Relaxed structures: InOBr on ZrSSe

In the stack, the two sheets are strained by up to about 3% to share a cell.

The stack (Br24In24O24S15Se15Zr15), relaxed in r2SCAN+rVV10:
117
Lattice="11.0529 0 0 1.8386 16.2103 0 0 0 26.332" pbc="T T F"
S 3.682 2.153 6.992
S 7.369 2.153 6.989
S 11.055 2.154 6.992
S 1.841 5.395 6.993
S 5.524 5.396 6.989
S 9.213 5.397 6.991
S 3.682 8.638 6.991
S 7.369 8.64 6.989
S 11.052 8.637 6.993
S 1.841 11.879 6.992
S 5.524 11.882 6.99
S 9.209 11.878 6.991
S 3.682 15.123 6.992
S 7.364 15.121 6.99
S 11.053 15.121 6.99
Zr 0.001 0.002 8.392
Zr 3.684 0.003 8.391
Zr 7.369 0.002 8.383
Zr 1.842 3.245 8.393
Zr 5.525 3.245 8.384
Zr 9.212 3.245 8.387
Zr 3.683 6.487 8.39
Zr 7.368 6.489 8.384
Zr 11.052 6.488 8.392
Zr 1.841 9.729 8.392
Zr 5.524 9.732 8.386
Zr 9.208 9.73 8.389
Zr 3.682 12.972 8.392
Zr 7.365 12.972 8.388
Zr 11.051 12.971 8.388
Se 1.842 1.088 10.029
Se 5.533 1.084 10.009
Se 9.204 1.085 10.008
Se 3.689 4.329 10.02
Se 7.364 4.331 9.997
Se 11.05 4.329 10.028
Se 1.842 7.57 10.026
Se 5.527 7.577 10.003
Se 9.206 7.572 10.021
Se 3.684 10.818 10.018
Se 7.365 10.817 10.017
Se 11.051 10.808 10.02
Se 9.21 14.049 10.009
Se 1.837 14.055 10.021
Se 5.524 14.059 10.023
Br 4.598 1.527 13.439
Br 10.143 1.524 13.44
Br 2.145 4.224 13.432
Br 5.218 6.916 13.446
Br 10.749 6.923 13.431
Br 2.761 9.622 13.434
Br 8.293 9.622 13.431
Br 5.834 12.324 13.429
Br 11.359 12.334 13.433
Br 3.38 15.03 13.429
Br 8.898 15.04 13.439
Br 7.683 4.22 13.451
In 0.311 0.17 15.39
In 5.835 0.171 15.392
In 3.378 2.873 15.39
In 8.907 2.871 15.396
In 0.922 5.573 15.388
In 6.448 5.574 15.397
In 3.99 8.276 15.393
In 9.519 8.275 15.388
In 1.535 10.977 15.39
In 7.061 10.977 15.388
In 4.605 13.679 15.388
In 10.132 13.679 15.391
O 1.845 1.52 16.046
O 7.372 1.52 16.046
O 4.914 4.221 16.046
O 10.442 4.222 16.047
O 2.457 6.923 16.046
O 7.985 6.924 16.046
O 5.527 9.625 16.045
O 11.054 9.625 16.045
O 3.071 12.327 16.045
O 8.597 12.327 16.044
O 6.14 15.028 16.045
O 11.667 15.029 16.045
O 4.609 1.519 16.709
O 10.134 1.52 16.71
O 2.152 4.221 16.708
O 7.677 4.222 16.712
O 5.221 6.924 16.711
O 10.747 6.924 16.708
O 2.764 9.625 16.708
O 8.29 9.626 16.708
O 5.834 12.327 16.707
O 11.361 12.326 16.708
O 3.377 15.028 16.707
O 8.904 15.027 16.709
In 3.073 0.169 17.365
In 8.599 0.169 17.365
In 0.616 2.871 17.365
In 6.142 2.871 17.366
In 3.685 5.572 17.365
In 9.212 5.573 17.365
In 1.228 8.274 17.365
In 6.756 8.274 17.365
In 4.299 10.976 17.365
In 9.825 10.976 17.365
In 1.842 13.678 17.365
In 7.368 13.678 17.365
Br 1.845 1.52 19.318
Br 7.371 1.52 19.318
Br 4.914 4.222 19.318
Br 10.441 4.222 19.318
Br 2.458 6.924 19.318
Br 7.984 6.924 19.318
Br 5.527 9.626 19.318
Br 11.054 9.626 19.318
Br 3.071 12.327 19.318
Br 8.597 12.327 19.318
Br 6.14 15.029 19.318
Br 11.667 15.029 19.318
